Relaxed structures: Nb(110) on Sr2TiO4(001) (K2NiF4 structure)

The metal film is strained to fit the substrate, and the learned potential PET-MAD placed it. DFT then relaxed the substrate's upper half and the film's two nearest planes, with the rest of the film rigid.

The substrate's slab alone (40 O, 20 Sr and 10 Ti atoms), relaxed in r2SCAN+rVV10:
70
Lattice="3.875 3.875 0 -7.7499 11.6249 0 0 0 31.1563" pbc="T T F"
O 0.001 0.003 5.5
O 0.001 3.878 5.5
O -3.874 7.753 5.5
O 0.001 7.753 5.5
O -3.874 11.628 5.5
Sr 1.934 1.934 5.659
Sr -1.941 5.809 5.659
Sr 1.934 5.809 5.659
Sr -5.816 9.684 5.659
Sr -1.941 9.684 5.659
Ti -0.001 3.873 7.447
Ti 3.874 3.873 7.447
Ti -3.876 7.748 7.447
Ti -0.001 7.748 7.447
Ti -3.876 11.623 7.447
O -0.004 1.936 7.457
O -1.939 3.872 7.456
O 1.936 3.872 7.456
O -0.004 5.811 7.457
O -1.939 7.747 7.456
O -3.879 9.686 7.457
O -0.004 9.686 7.457
O -5.814 11.622 7.456
O -1.939 11.622 7.456
O -3.879 13.561 7.457
Sr 1.938 1.937 9.307
Sr -1.937 5.812 9.307
Sr 1.938 5.812 9.307
Sr -5.812 9.687 9.307
Sr -1.937 9.687 9.307
O 0 0 9.466
O 0 3.875 9.466
O -3.875 7.75 9.466
O 0 7.75 9.466
O -3.875 11.625 9.466
O 1.937 1.938 11.768
O -1.938 5.813 11.768
O 1.937 5.813 11.768
O -5.813 9.688 11.768
O -1.938 9.688 11.768
Sr 0 0 11.917
Sr 0 3.875 11.917
Sr -3.875 7.75 11.917
Sr 0 7.75 11.917
Sr -3.875 11.625 11.917
O 0 1.938 13.768
Ti 1.938 1.937 13.778
O -1.938 3.876 13.768
O 1.937 3.875 13.768
O -3.875 5.813 13.768
Ti -1.937 5.812 13.778
O 0 5.812 13.768
Ti 1.938 5.812 13.778
O -1.938 7.75 13.768
Ti -5.812 9.687 13.778
O -3.875 9.688 13.768
Ti -1.937 9.687 13.778
O -5.813 11.625 13.768
O -1.938 11.625 13.768
O -3.875 13.562 13.768
Sr 0 -0.001 15.554
Sr 0 3.874 15.554
Sr -3.875 7.749 15.554
Sr 0 7.749 15.554
Sr -3.875 11.624 15.554
O 1.937 1.939 15.723
O -1.938 5.814 15.723
O 1.937 5.814 15.723
O -5.813 9.689 15.723
O -1.938 9.689 15.723

The strained film alone (40 Nb atoms), relaxed in r2SCAN+rVV10:
40
Lattice="3.875 3.875 0 -7.7499 11.6249 0 0 0 31.1563" pbc="T T F"
Nb 1.515 3.133 18.032
Nb -0.81 4.683 18.032
Nb 2.29 5.845 18.032
Nb -3.135 6.233 18.032
Nb -0.035 7.395 18.032
Nb -2.36 8.945 18.032
Nb -4.685 10.495 18.032
Nb -1.585 11.658 18.032
Nb -7.01 12.045 18.032
Nb -3.91 13.208 18.032
Nb -0.037 2.551 20.307
Nb 3.063 3.713 20.307
Nb -2.362 4.101 20.307
Nb 0.738 5.263 20.307
Nb -1.587 6.813 20.307
Nb -3.912 8.363 20.307
Nb -0.812 9.526 20.307
Nb -6.237 9.913 20.307
Nb -3.137 11.076 20.307
Nb -5.462 12.626 20.307
Nb 1.512 3.132 22.674
Nb -0.813 4.682 22.674
Nb 2.287 5.844 22.674
Nb -3.138 6.232 22.674
Nb -0.038 7.394 22.674
Nb -2.363 8.944 22.674
Nb -4.688 10.494 22.674
Nb -1.588 11.656 22.674
Nb -7.013 12.044 22.674
Nb -3.913 13.206 22.674
Nb -0.038 2.55 25.004
Nb 3.062 3.713 25.004
Nb -2.363 4.1 25.004
Nb 0.737 5.263 25.004
Nb -1.588 6.813 25.004
Nb -3.913 8.363 25.004
Nb -0.813 9.525 25.004
Nb -6.238 9.913 25.004
Nb -3.138 11.075 25.004
Nb -5.463 12.625 25.004
